Relaxed structures from a DFT study of F at the Σ3 (111)[1-10] symmetric tilt grain boundary in bcc W

They can include metastable forms and reference structures, such as a clean host or a free molecule. Learned potentials proposed many of the starting structures, and made any amorphous part.

A periodic cell (1 F and 120 W atoms), relaxed in r2SCAN with the first 20 atoms held:
121
Lattice="8.9633 0 0 4.4816 7.7624 0 0 0 28.1601" pbc="T T T"
W 0 0 0
W 4.482 0 0
W 2.241 3.881 0
W 6.722 3.881 0
W 4.482 2.587 1.243
W 8.963 2.587 1.243
W 6.722 6.469 1.243
W 11.204 6.469 1.243
W 2.241 1.294 1.998
W 6.722 1.294 1.998
W 4.482 5.175 1.998
W 8.963 5.175 1.998
W 2.241 1.294 26.162
W 6.722 1.294 26.162
W 4.482 5.175 26.162
W 8.963 5.175 26.162
W 4.482 2.587 26.917
W 8.963 2.587 26.917
W 6.722 6.469 26.917
W 11.204 6.469 26.917
W 2.242 3.88 2.895
W 6.723 3.88 2.895
W 4.482 7.761 2.895
W 8.964 7.761 2.896
W 4.483 2.585 3.856
W 8.964 2.585 3.855
W 6.723 6.466 3.856
W 11.205 6.466 3.854
W 2.242 1.29 4.739
W 6.723 1.291 4.739
W 4.483 5.171 4.738
W 8.964 5.171 4.738
W 2.243 3.876 5.647
W 6.724 3.876 5.646
W 4.483 7.758 5.647
W 8.965 7.757 5.647
W 4.484 2.583 6.577
W 8.965 2.583 6.577
W 6.724 6.464 6.576
W 11.206 6.464 6.573
W 2.241 1.29 7.48
W 6.725 1.29 7.48
W 4.485 5.169 7.48
W 8.964 5.168 7.479
W 2.243 3.877 8.406
W 6.723 3.877 8.405
W 4.483 7.758 8.407
W 8.963 7.759 8.402
W 4.484 2.581 9.316
W 8.967 2.58 9.316
W 6.725 6.463 9.315
W 11.205 6.463 9.303
W 2.243 1.286 10.2
W 6.726 1.287 10.198
W 4.477 5.172 10.206
W 8.966 5.166 10.198
W 6.73 3.869 11.15
W 8.966 7.756 11.149
W 2.249 3.872 11.164
W 4.487 7.75 11.167
W 8.97 2.576 12.049
W 11.15 6.497 12.01
W 4.492 2.58 12.061
W 6.726 6.45 12.054
W 2.255 1.277 12.834
W 6.727 1.3 12.829
W 4.549 5.135 12.81
W 8.938 5.154 12.827
W 0.114 0.087 14.08
W 2.179 3.727 14.079
W 6.739 3.858 14.08
F 11.834 5.946 14.081
W 9.01 7.725 14.08
W 2.252 1.279 15.326
W 6.725 1.302 15.33
W 8.937 5.157 15.333
W 4.547 5.137 15.351
W 4.491 2.582 16.098
W 8.969 2.578 16.111
W 6.725 6.452 16.105
W 11.149 6.499 16.15
W 2.248 3.874 16.995
W 6.729 3.87 17.01
W 4.485 7.752 16.993
W 8.964 7.758 17.011
W 2.242 1.288 17.96
W 6.725 1.288 17.962
W 4.476 5.173 17.954
W 8.965 5.168 17.963
W 4.483 2.582 18.843
W 8.966 2.582 18.844
W 6.724 6.464 18.845
W 11.204 6.464 18.856
W 2.243 3.878 19.753
W 6.722 3.879 19.755
W 4.483 7.759 19.753
W 8.962 7.761 19.758
W 2.241 1.291 20.68
W 6.724 1.291 20.68
W 4.485 5.17 20.68
W 8.964 5.17 20.681
W 4.482 2.584 21.584
W 8.964 2.585 21.583
W 6.723 6.465 21.584
W 11.206 6.465 21.586
W 2.242 3.877 22.513
W 6.723 3.877 22.514
W 4.482 7.758 22.513
W 8.965 7.758 22.513
W 2.241 1.291 23.42
W 6.723 1.291 23.421
W 4.482 5.172 23.422
W 8.963 5.172 23.422
W 4.482 2.585 24.304
W 8.964 2.585 24.305
W 6.723 6.467 24.304
W 11.204 6.467 24.306
W 2.241 3.88 25.265
W 6.723 3.88 25.265
W 4.482 7.761 25.265
W 8.963 7.762 25.264

A periodic cell (1 F and 120 W atoms), relaxed in r2SCAN with the first 20 atoms held:
121
Lattice="8.9633 0 0 4.4816 7.7624 0 0 0 28.1601" pbc="T T T"
W 0 0 0
W 4.482 0 0
W 2.241 3.881 0
W 6.722 3.881 0
W 4.482 2.587 1.243
W 8.963 2.587 1.243
W 6.722 6.469 1.243
W 11.204 6.469 1.243
W 2.241 1.294 1.998
W 6.722 1.294 1.998
W 4.482 5.175 1.998
W 8.963 5.175 1.998
W 2.241 1.294 26.162
W 6.722 1.294 26.162
W 4.482 5.175 26.162
W 8.963 5.175 26.162
W 4.482 2.587 26.917
W 8.963 2.587 26.917
W 6.722 6.469 26.917
W 11.204 6.469 26.917
W 0 -0.001 2.896
W 2.241 3.88 2.895
W 6.723 3.88 2.895
W 8.964 7.762 2.895
W 4.482 2.585 3.854
W 8.963 2.585 3.855
W 6.722 6.466 3.856
W 11.205 6.466 3.856
W 2.241 1.29 4.739
W 6.723 1.29 4.739
W 4.482 5.172 4.738
W 8.964 5.172 4.74
W 2.241 3.876 5.647
W 6.723 3.876 5.647
W 4.482 7.758 5.647
W 8.964 7.758 5.647
W 4.482 2.584 6.574
W 8.964 2.583 6.577
W 6.722 6.465 6.576
W 11.206 6.464 6.577
W 2.24 1.289 7.48
W 6.724 1.289 7.48
W 4.482 5.173 7.479
W 8.963 5.169 7.48
W 2.241 3.877 8.406
W 6.723 3.878 8.407
W 4.482 7.757 8.406
W 8.964 7.755 8.402
W 4.482 2.582 9.303
W 8.963 2.584 9.316
W 6.723 6.463 9.316
W 11.204 6.463 9.317
W 2.24 1.289 10.198
W 6.724 1.289 10.198
W 4.482 5.16 10.206
W 8.964 5.169 10.201
W 8.966 7.754 11.149
W 0 0 11.15
W 2.244 3.878 11.165
W 6.722 3.878 11.168
W 4.486 2.511 12.01
W 8.965 2.584 12.049
W 6.716 6.466 12.055
W 11.212 6.466 12.061
W 2.219 1.266 12.827
W 6.739 1.279 12.83
W 4.488 5.237 12.809
W 8.964 5.18 12.834
W 4.479 0.046 14.08
W 8.958 0.012 14.08
F 4.355 3.382 14.08
W 6.862 3.919 14.08
W 11.046 3.89 14.08
W 2.217 1.266 15.333
W 6.737 1.279 15.33
W 8.961 5.18 15.326
W 4.485 5.236 15.351
W 8.963 2.584 16.111
W 6.713 6.466 16.104
W 11.209 6.467 16.099
W 4.485 2.511 16.151
W 8.961 -0.001 17.01
W 2.241 3.878 16.995
W 6.72 3.878 16.992
W 8.964 7.754 17.01
W 2.238 1.288 17.963
W 6.722 1.289 17.961
W 4.48 5.16 17.954
W 8.962 5.169 17.959
W 8.962 2.584 18.844
W 6.722 6.463 18.844
W 11.203 6.463 18.843
W 4.48 2.582 18.857
W 2.24 3.877 19.754
W 6.722 3.878 19.753
W 4.48 7.757 19.754
W 8.963 7.755 19.758
W 2.239 1.289 20.68
W 6.722 1.289 20.68
W 4.481 5.172 20.681
W 8.963 5.169 20.68
W 4.481 2.584 21.586
W 8.962 2.583 21.583
W 6.72 6.465 21.584
W 11.204 6.464 21.584
W 2.24 3.876 22.513
W 6.722 3.876 22.513
W 4.48 7.758 22.513
W 8.962 7.758 22.513
W 2.24 1.29 23.421
W 6.722 1.29 23.421
W 4.481 5.172 23.422
W 8.963 5.172 23.42
W 4.481 2.585 24.306
W 8.963 2.585 24.305
W 6.722 6.466 24.304
W 11.204 6.466 24.304
W 0 -0.001 25.264
W 2.24 3.88 25.265
W 6.723 3.88 25.265
W 8.963 7.762 25.265

A periodic cell (1 F and 120 W atoms), relaxed in r2SCAN with the first 20 atoms held:
121
Lattice="8.9633 0 0 4.4816 7.7624 0 0 0 28.1601" pbc="T T T"
W 0 0 0
W 4.482 0 0
W 2.241 3.881 0
W 6.722 3.881 0
W 4.482 2.587 1.243
W 8.963 2.587 1.243
W 6.722 6.469 1.243
W 11.204 6.469 1.243
W 2.241 1.294 1.998
W 6.722 1.294 1.998
W 4.482 5.175 1.998
W 8.963 5.175 1.998
W 2.241 1.294 26.162
W 6.722 1.294 26.162
W 4.482 5.175 26.162
W 8.963 5.175 26.162
W 4.482 2.587 26.917
W 8.963 2.587 26.917
W 6.722 6.469 26.917
W 11.204 6.469 26.917
W 4.483 0 2.895
W 8.962 0.001 2.895
W 2.241 3.88 2.894
W 6.722 3.881 2.893
W 4.482 2.588 3.856
W 8.962 2.588 3.856
W 6.722 6.471 3.851
W 11.204 6.469 3.856
W 2.24 1.293 4.736
W 6.722 1.293 4.742
W 4.482 5.176 4.737
W 8.962 5.175 4.737
W 2.24 3.88 5.648
W 6.722 3.878 5.648
W 4.482 0.001 5.653
W 8.962 0.001 5.653
W 4.482 2.587 6.576
W 8.961 2.587 6.576
W 6.722 6.468 6.575
W 11.203 6.473 6.575
W 2.24 1.297 7.491
W 6.721 1.295 7.489
W 4.474 5.173 7.473
W 8.969 5.173 7.473
W 4.48 0.002 8.423
W 8.962 0.001 8.423
W 6.721 3.881 8.408
W 11.203 3.895 8.399
W 4.482 2.586 9.321
W 8.96 2.586 9.321
W 6.722 6.406 9.258
W 11.203 6.48 9.309
W 6.721 1.306 10.216
W 2.24 1.36 10.173
W 4.466 5.166 10.189
W 8.976 5.167 10.189
W 11.203 3.899 11.146
W 4.538 0.008 11.218
W 8.906 0.008 11.218
W 6.721 3.932 11.2
F 6.717 7.217 11.288
W 4.492 2.6 12.072
W 8.95 2.6 12.072
W 11.203 6.489 12.074
W 4.436 5.158 12.781
W 9.007 5.158 12.782
W 6.722 1.311 12.854
W 2.24 1.435 12.874
W 6.721 6.436 13.443
W 4.493 0.01 14.114
W 8.948 0.01 14.114
W 6.72 3.845 14.122
W 2.239 3.858 14.074
W 2.238 1.276 15.348
W 4.466 5.153 15.298
W 8.975 5.153 15.299
W 6.72 1.282 15.352
W 4.471 2.578 16.098
W 8.969 2.579 16.098
W 6.721 6.446 16.106
W 11.202 6.442 16.091
W 2.239 3.867 16.996
W 6.72 3.858 17.001
W 8.972 7.749 17.007
W 13.432 7.748 17.007
W 4.486 5.166 17.945
W 8.955 5.165 17.945
W 2.239 1.271 17.96
W 6.721 1.28 17.966
W 4.479 2.577 18.84
W 8.962 2.577 18.84
W 11.202 6.454 18.838
W 6.721 6.456 18.863
W 2.239 3.872 19.749
W 6.721 3.871 19.754
W 4.48 7.752 19.756
W 8.963 7.752 19.756
W 2.24 1.288 20.68
W 6.721 1.284 20.679
W 4.477 5.163 20.675
W 8.965 5.163 20.675
W 4.48 2.58 21.583
W 8.963 2.58 21.583
W 6.722 6.46 21.582
W 11.203 6.459 21.582
W 2.24 3.874 22.51
W 6.721 3.874 22.511
W 4.48 7.753 22.511
W 8.963 7.753 22.511
W 2.24 1.288 23.421
W 6.722 1.288 23.421
W 4.481 5.168 23.422
W 8.963 5.169 23.422
W 4.481 2.583 24.304
W 8.963 2.583 24.304
W 6.722 6.465 24.307
W 11.204 6.465 24.304
W 2.24 3.879 25.264
W 6.722 3.879 25.266
W 4.481 7.761 25.265
W 8.963 7.761 25.265

A periodic cell (120 W atoms), relaxed in r2SCAN with the first 20 atoms held:
120
Lattice="8.9633 0 0 4.4816 7.7624 0 0 0 28.1601" pbc="T T T"
W 0 0 0
W 4.482 0 0
W 2.241 3.881 0
W 6.722 3.881 0
W 4.482 2.587 1.243
W 8.963 2.587 1.243
W 6.722 6.469 1.243
W 11.204 6.469 1.243
W 2.241 1.294 1.998
W 6.722 1.294 1.998
W 4.482 5.175 1.998
W 8.963 5.175 1.998
W 2.241 1.294 26.162
W 6.722 1.294 26.162
W 4.482 5.175 26.162
W 8.963 5.175 26.162
W 4.482 2.587 26.917
W 8.963 2.587 26.917
W 6.722 6.469 26.917
W 11.204 6.469 26.917
W 4.483 0 2.9
W 8.962 0 2.901
W 2.241 3.88 2.902
W 6.722 3.879 2.9
W 4.482 2.586 3.861
W 8.962 2.585 3.861
W 6.722 6.467 3.858
W 11.204 6.467 3.862
W 2.24 1.288 4.748
W 4.484 5.174 4.747
W 8.96 5.173 4.747
W 6.722 1.291 4.751
W 2.24 3.878 5.659
W 6.722 3.878 5.662
W 4.481 7.759 5.663
W 8.963 7.759 5.663
W 4.481 2.585 6.586
W 8.963 2.585 6.587
W 6.722 6.466 6.601
W 11.203 6.464 6.586
W 2.24 1.295 7.491
W 6.721 1.29 7.498
W 4.477 5.169 7.492
W 8.966 5.168 7.492
W 2.24 3.877 8.426
W 6.721 3.876 8.427
W 4.479 7.759 8.426
W 8.963 7.76 8.427
W 4.487 2.578 9.33
W 8.956 2.578 9.33
W 6.722 6.465 9.334
W 11.203 6.472 9.33
W 2.24 1.266 10.204
W 6.721 1.289 10.216
W 4.5 5.18 10.204
W 8.943 5.181 10.204
W 2.24 3.875 11.161
W 6.722 3.901 11.209
W 4.504 7.742 11.211
W 8.94 7.742 11.211
W 4.486 2.577 12.071
W 8.957 2.577 12.071
W 11.203 6.468 12.072
W 2.24 1.34 12.777
W 6.722 1.287 12.841
W 4.433 5.14 12.777
W 9.01 5.14 12.777
W 6.721 6.461 13.323
W 2.239 3.871 14.098
W 6.721 3.857 14.088
W 8.975 7.761 14.091
W 13.43 7.761 14.091
W 2.238 1.297 15.282
W 6.72 1.282 15.336
W 4.467 5.159 15.28
W 8.973 5.159 15.281
W 4.473 2.582 16.08
W 8.968 2.582 16.08
W 6.721 6.458 16.061
W 11.202 6.451 16.082
W 2.239 3.872 16.981
W 6.72 3.87 16.981
W 4.478 7.755 16.982
W 8.962 7.755 16.983
W 2.239 1.277 17.928
W 6.721 1.286 17.949
W 4.488 5.172 17.928
W 8.954 5.172 17.928
W 4.48 2.581 18.824
W 8.962 2.581 18.824
W 6.721 6.462 18.841
W 11.202 6.462 18.824
W 2.239 3.876 19.734
W 6.721 3.875 19.739
W 4.48 7.757 19.74
W 8.962 7.757 19.74
W 2.239 1.291 20.662
W 6.721 1.288 20.668
W 4.477 5.167 20.662
W 8.965 5.167 20.662
W 4.479 2.583 21.571
W 8.963 2.582 21.571
W 6.721 6.463 21.57
W 11.203 6.462 21.572
W 2.24 3.876 22.501
W 6.721 3.877 22.501
W 4.481 7.756 22.501
W 8.962 7.756 22.501
W 2.24 1.29 23.413
W 6.722 1.29 23.412
W 4.481 5.17 23.413
W 8.963 5.17 23.414
W 4.481 2.584 24.299
W 8.963 2.584 24.298
W 6.722 6.466 24.302
W 11.203 6.466 24.299
W 2.24 3.88 25.259
W 6.722 3.879 25.261
W 4.481 7.761 25.26
W 8.963 7.761 25.26

A periodic cell (1 F and 119 W atoms), relaxed in r2SCAN with the first 20 atoms held:
120
Lattice="8.9633 0 0 4.4816 7.7624 0 0 0 28.1601" pbc="T T T"
W 0 0 0
W 4.482 0 0
W 2.241 3.881 0
W 6.722 3.881 0
W 4.482 2.587 1.243
W 8.963 2.587 1.243
W 6.722 6.469 1.243
W 11.204 6.469 1.243
W 2.241 1.294 1.998
W 6.722 1.294 1.998
W 4.482 5.175 1.998
W 8.963 5.175 1.998
W 2.241 1.294 26.162
W 6.722 1.294 26.162
W 4.482 5.175 26.162
W 8.963 5.175 26.162
W 4.482 2.587 26.917
W 8.963 2.587 26.917
W 6.722 6.469 26.917
W 11.204 6.469 26.917
W 4.471 0.005 2.911
W 8.952 0.006 2.912
W 6.712 3.887 2.911
W 11.193 3.886 2.912
W 4.462 2.598 3.868
W 8.942 2.598 3.868
W 6.703 6.479 3.868
W 11.183 6.479 3.87
W 2.214 1.307 4.765
W 6.693 1.308 4.764
W 4.456 5.188 4.766
W 8.934 5.19 4.763
W 4.443 0.02 5.676
W 8.932 0.019 5.673
W 6.688 3.898 5.675
W 11.169 3.895 5.674
W 4.438 2.611 6.615
W 8.921 2.61 6.606
W 6.68 6.492 6.615
W 11.161 6.491 6.606
W 2.189 1.321 7.529
W 6.673 1.321 7.511
W 4.43 5.203 7.51
W 8.913 5.201 7.511
W 8.906 0.032 8.445
W 6.66 3.915 8.449
W 11.146 3.913 8.445
W 4.419 0.035 8.452
W 8.899 2.622 9.348
W 4.41 2.617 9.363
W 6.659 6.513 9.363
W 11.137 6.505 9.356
W 6.636 1.329 10.239
W 8.886 5.228 10.239
W 2.181 1.325 10.312
W 4.426 5.204 10.251
W 8.909 0.034 11.186
W 4.38 0.055 11.233
W 6.628 3.933 11.195
W 11.144 3.906 11.188
W 8.864 2.641 12.012
W 11.134 6.504 12.103
W 4.305 2.582 12.234
W 6.635 6.618 12.235
W 6.65 1.344 12.834
W 4.406 5.214 12.844
W 8.88 5.206 12.834
F 10.047 1.952 13.633
W 2.277 3.937 14.073
W 6.764 3.85 14.089
W 4.445 7.696 14.073
W 9.056 7.703 14.122
W 2.431 1.176 15.027
W 6.819 1.228 15.309
W 4.557 5.122 15.301
W 9.06 5.11 15.309
W 4.538 2.514 15.976
W 6.807 6.445 15.976
W 9.02 2.546 16.126
W 11.288 6.412 16.08
W 2.323 3.803 16.937
W 4.585 7.718 16.938
W 6.8 3.829 16.968
W 9.038 7.711 16.956
W 2.326 1.238 17.835
W 6.775 1.248 17.923
W 4.556 5.126 17.906
W 9.024 5.143 17.924
W 4.538 2.541 18.799
W 9.035 2.541 18.796
W 6.786 6.435 18.8
W 11.272 6.424 18.806
W 2.299 3.837 19.704
W 6.777 3.845 19.713
W 4.545 7.729 19.704
W 9.013 7.729 19.716
W 2.288 1.262 20.636
W 6.772 1.26 20.646
W 4.529 5.143 20.647
W 9.013 5.142 20.646
W 4.522 2.561 21.548
W 6.762 6.44 21.548
W 9.006 2.559 21.553
W 11.246 6.44 21.553
W 2.274 3.856 22.485
W 6.756 3.857 22.486
W 4.516 7.739 22.486
W 8.995 7.739 22.486
W 2.268 1.274 23.394
W 6.747 1.275 23.398
W 4.508 5.156 23.396
W 8.989 5.158 23.398
W 4.5 2.574 24.292
W 8.982 2.574 24.291
W 6.741 6.456 24.292
W 11.223 6.455 24.291
W 2.251 3.873 25.248
W 6.733 3.874 25.25
W 4.492 7.756 25.249
W 8.973 7.755 25.252

A periodic cell (1 F and 120 W atoms), relaxed in r2SCAN with the first 20 atoms held:
121
Lattice="8.9633 0 0 4.4816 7.7624 0 0 0 28.1601" pbc="T T T"
W 0 0 0
W 4.482 0 0
W 2.241 3.881 0
W 6.722 3.881 0
W 4.482 2.587 1.243
W 8.963 2.587 1.243
W 6.722 6.469 1.243
W 11.204 6.469 1.243
W 2.241 1.294 1.998
W 6.722 1.294 1.998
W 4.482 5.175 1.998
W 8.963 5.175 1.998
W 2.241 1.294 26.162
W 6.722 1.294 26.162
W 4.482 5.175 26.162
W 8.963 5.175 26.162
W 4.482 2.587 26.917
W 8.963 2.587 26.917
W 6.722 6.469 26.917
W 11.204 6.469 26.917
W 2.241 3.88 2.895
W 6.723 3.881 2.895
W 4.482 7.761 2.895
W 8.963 7.762 2.895
W 4.482 2.586 3.856
W 8.963 2.586 3.854
W 6.723 6.467 3.856
W 11.204 6.467 3.855
W 2.241 1.291 4.738
W 6.722 1.291 4.738
W 4.482 5.172 4.739
W 8.963 5.173 4.739
W 2.241 3.878 5.647
W 6.723 3.877 5.647
W 4.482 7.759 5.647
W 8.963 7.759 5.646
W 4.481 2.584 6.576
W 8.964 2.584 6.573
W 6.723 6.467 6.576
W 11.204 6.466 6.577
W 2.242 1.29 7.48
W 6.721 1.289 7.479
W 4.48 5.173 7.48
W 8.964 5.173 7.48
W 2.24 3.879 8.407
W 6.719 3.881 8.402
W 4.481 7.76 8.406
W 8.962 7.761 8.405
W 4.481 2.584 9.316
W 8.962 2.584 9.303
W 6.722 6.465 9.317
W 11.205 6.464 9.316
W 2.233 1.293 10.206
W 6.723 1.288 10.197
W 4.481 5.171 10.2
W 8.964 5.171 10.198
W 6.722 3.878 11.149
W 2.243 3.872 11.167
W 4.487 7.757 11.165
W 8.968 7.753 11.15
W 8.906 2.619 12.01
W 11.208 6.461 12.048
W 4.482 2.572 12.054
W 6.731 6.465 12.062
W 2.304 1.259 12.81
W 6.694 1.277 12.826
W 4.493 5.161 12.834
W 8.966 5.185 12.83
F 9.586 2.059 14.081
W 6.766 3.847 14.08
W 2.352 3.972 14.08
W 4.414 7.609 14.08
W 8.976 7.742 14.08
W 6.691 1.277 15.334
W 4.49 5.161 15.326
W 8.963 5.184 15.33
W 2.302 1.258 15.351
W 4.48 2.572 16.105
W 6.729 6.465 16.098
W 11.207 6.461 16.112
W 8.905 2.619 16.15
W 2.241 3.872 16.993
W 6.72 3.877 17.011
W 4.485 7.757 16.995
W 8.966 7.752 17.01
W 2.232 1.293 17.954
W 6.721 1.288 17.963
W 4.48 5.17 17.96
W 8.963 5.17 17.962
W 4.48 2.584 18.844
W 6.72 6.464 18.843
W 11.204 6.463 18.844
W 8.96 2.584 18.857
W 2.24 3.879 19.753
W 6.718 3.88 19.759
W 4.481 7.76 19.754
W 8.961 7.76 19.755
W 2.242 1.29 20.68
W 6.72 1.289 20.681
W 4.479 5.173 20.68
W 8.963 5.173 20.68
W 4.48 2.584 21.584
W 8.963 2.584 21.586
W 6.721 6.466 21.584
W 11.202 6.466 21.583
W 2.24 3.877 22.513
W 6.722 3.877 22.513
W 4.481 7.759 22.513
W 8.962 7.758 22.514
W 2.24 1.291 23.422
W 6.721 1.291 23.422
W 4.481 5.172 23.42
W 8.963 5.173 23.422
W 4.481 2.586 24.304
W 8.963 2.586 24.306
W 6.722 6.467 24.304
W 11.204 6.467 24.305
W 2.241 3.88 25.265
W 6.722 3.881 25.265
W 4.481 7.761 25.265
W 8.963 7.762 25.265

A periodic cell (1 F and 120 W atoms), relaxed in r2SCAN with the first 20 atoms held:
121
Lattice="8.9633 0 0 4.4816 7.7624 0 0 0 28.1601" pbc="T T T"
W 0 0 0
W 4.482 0 0
W 2.241 3.881 0
W 6.722 3.881 0
W 4.482 2.587 1.243
W 8.963 2.587 1.243
W 6.722 6.469 1.243
W 11.204 6.469 1.243
W 2.241 1.294 1.998
W 6.722 1.294 1.998
W 4.482 5.175 1.998
W 8.963 5.175 1.998
W 2.241 1.294 26.162
W 6.722 1.294 26.162
W 4.482 5.175 26.162
W 8.963 5.175 26.162
W 4.482 2.587 26.917
W 8.963 2.587 26.917
W 6.722 6.469 26.917
W 11.204 6.469 26.917
W 0 0 2.895
W 2.24 3.881 2.895
W 6.723 3.881 2.895
W 8.963 7.761 2.895
W 4.482 2.586 3.854
W 8.963 2.586 3.856
W 6.723 6.468 3.856
W 11.204 6.467 3.855
W 2.241 1.292 4.738
W 6.723 1.292 4.739
W 4.482 5.174 4.738
W 8.963 5.173 4.739
W 2.241 3.879 5.647
W 6.722 3.878 5.647
W 4.482 7.76 5.646
W 8.963 7.759 5.647
W 4.481 2.585 6.574
W 8.964 2.585 6.576
W 6.723 6.467 6.576
W 11.205 6.468 6.577
W 2.239 1.291 7.48
W 6.723 1.29 7.48
W 4.481 5.175 7.479
W 8.965 5.174 7.48
W 0.001 0 8.405
W 2.241 3.88 8.406
W 6.726 3.882 8.401
W 8.963 7.761 8.407
W 4.483 2.586 9.303
W 8.964 2.586 9.316
W 6.723 6.466 9.316
W 11.203 6.466 9.316
W 2.249 1.295 10.206
W 6.722 1.29 10.198
W 4.481 5.172 10.197
W 8.963 5.172 10.2
W 6.725 3.876 11.149
W 2.239 3.873 11.165
W 8.959 7.758 11.167
W 13.439 7.756 11.15
W 4.543 2.614 12.01
W 11.201 6.461 12.048
W 8.962 2.575 12.06
W 6.714 6.468 12.055
W 2.183 1.25 12.809
W 6.738 1.278 12.83
W 4.488 5.199 12.826
W 8.953 5.165 12.834
F 3.73 2.285 14.079
W 6.676 3.852 14.08
W 11.109 4.003 14.08
W 8.993 7.614 14.08
W 13.426 7.752 14.08
W 6.736 1.278 15.33
W 4.486 5.199 15.333
W 8.951 5.164 15.326
W 2.181 1.251 15.35
W 8.96 2.575 16.1
W 6.713 6.469 16.104
W 11.2 6.461 16.111
W 4.543 2.614 16.15
W 2.238 3.873 16.995
W 6.724 3.877 17.011
W 8.957 7.758 16.993
W 13.438 7.757 17.01
W 2.248 1.295 17.954
W 6.721 1.29 17.961
W 4.48 5.173 17.963
W 8.963 5.173 17.96
W 8.963 2.586 18.843
W 6.722 6.466 18.844
W 11.202 6.466 18.844
W 4.482 2.586 18.857
W 0 0 19.755
W 2.241 3.88 19.754
W 6.725 3.882 19.759
W 8.963 7.761 19.753
W 2.239 1.291 20.68
W 6.723 1.291 20.68
W 4.48 5.175 20.681
W 8.964 5.174 20.68
W 4.48 2.585 21.586
W 8.963 2.586 21.584
W 6.722 6.468 21.584
W 11.204 6.468 21.583
W 2.24 3.879 22.513
W 6.721 3.878 22.513
W 4.481 7.76 22.514
W 8.962 7.759 22.513
W 2.24 1.292 23.422
W 6.722 1.292 23.421
W 4.481 5.174 23.422
W 8.963 5.173 23.421
W 4.482 2.587 24.306
W 8.963 2.587 24.304
W 6.722 6.468 24.304
W 11.204 6.467 24.305
W 0 -0.001 25.265
W 2.24 3.881 25.265
W 6.722 3.881 25.265
W 8.963 7.762 25.265

A periodic cell (1 F and 120 W atoms), relaxed in r2SCAN with the first 20 atoms held:
121
Lattice="8.9633 0 0 4.4816 7.7624 0 0 0 28.1601" pbc="T T T"
W 0 0 0
W 4.482 0 0
W 2.241 3.881 0
W 6.722 3.881 0
W 4.482 2.587 1.243
W 8.963 2.587 1.243
W 6.722 6.469 1.243
W 11.204 6.469 1.243
W 2.241 1.294 1.998
W 6.722 1.294 1.998
W 4.482 5.175 1.998
W 8.963 5.175 1.998
W 2.241 1.294 26.162
W 6.722 1.294 26.162
W 4.482 5.175 26.162
W 8.963 5.175 26.162
W 4.482 2.587 26.917
W 8.963 2.587 26.917
W 6.722 6.469 26.917
W 11.204 6.469 26.917
W 2.24 3.88 2.895
W 6.722 3.88 2.895
W 4.481 7.762 2.896
W 8.962 7.761 2.895
W 4.481 2.585 3.855
W 8.962 2.585 3.856
W 6.721 6.467 3.856
W 11.203 6.467 3.854
W 2.239 1.291 4.74
W 6.721 1.291 4.738
W 4.481 5.172 4.739
W 8.962 5.172 4.738
W 2.239 3.877 5.647
W 6.721 3.877 5.646
W 4.479 7.758 5.647
W 8.962 7.759 5.647
W 4.48 2.585 6.577
W 8.961 2.585 6.576
W 6.721 6.465 6.576
W 11.202 6.465 6.574
W 2.24 1.291 7.48
W 6.719 1.292 7.479
W 4.48 5.17 7.48
W 8.959 5.17 7.48
W 6.721 3.879 8.406
W 11.201 3.878 8.407
W 4.482 7.761 8.402
W 8.961 7.76 8.406
W 4.477 2.583 9.316
W 8.961 2.583 9.316
W 6.72 6.465 9.317
W 11.203 6.465 9.303
W 2.238 1.289 10.2
W 6.718 1.289 10.197
W 4.478 5.168 10.198
W 8.968 5.174 10.206
W 4.481 7.755 11.149
W 6.713 3.873 11.15
W 11.196 3.875 11.168
W 8.959 7.752 11.165
W 4.476 2.578 12.048
W 11.263 6.493 12.01
W 8.952 2.584 12.056
W 6.718 6.454 12.06
W 2.228 1.281 12.834
W 6.726 1.316 12.826
W 8.902 5.129 12.809
W 4.493 5.157 12.829
W 4.382 0.119 14.08
W 2.267 3.731 14.08
W 6.7 3.869 14.08
F 10.447 6.168 14.078
W 13.394 7.731 14.08
W 2.225 1.281 15.326
W 6.723 1.316 15.333
W 4.491 5.157 15.33
W 8.9 5.129 15.35
W 4.474 2.577 16.111
W 8.95 2.585 16.104
W 6.716 6.454 16.1
W 11.261 6.493 16.15
W 6.712 3.873 17.01
W 11.194 3.875 16.993
W 4.479 7.756 17.011
W 8.957 7.752 16.995
W 2.237 1.289 17.96
W 6.717 1.29 17.963
W 4.476 5.169 17.961
W 8.967 5.174 17.954
W 4.476 2.583 18.843
W 8.96 2.583 18.844
W 6.719 6.465 18.843
W 11.201 6.465 18.857
W 6.72 3.88 19.755
W 11.2 3.878 19.753
W 4.481 7.761 19.758
W 8.96 7.76 19.754
W 2.239 1.291 20.68
W 6.718 1.292 20.681
W 4.48 5.17 20.68
W 8.959 5.17 20.68
W 4.479 2.585 21.583
W 8.96 2.585 21.584
W 6.72 6.465 21.584
W 11.201 6.465 21.586
W 2.238 3.877 22.513
W 6.72 3.878 22.514
W 4.479 7.758 22.513
W 8.961 7.759 22.513
W 2.239 1.291 23.421
W 6.721 1.292 23.422
W 4.48 5.172 23.421
W 8.961 5.172 23.422
W 4.48 2.586 24.305
W 8.962 2.586 24.304
W 6.721 6.467 24.304
W 11.203 6.467 24.306
W 2.24 3.88 25.265
W 6.721 3.88 25.265
W 4.481 7.762 25.265
W 8.962 7.762 25.265
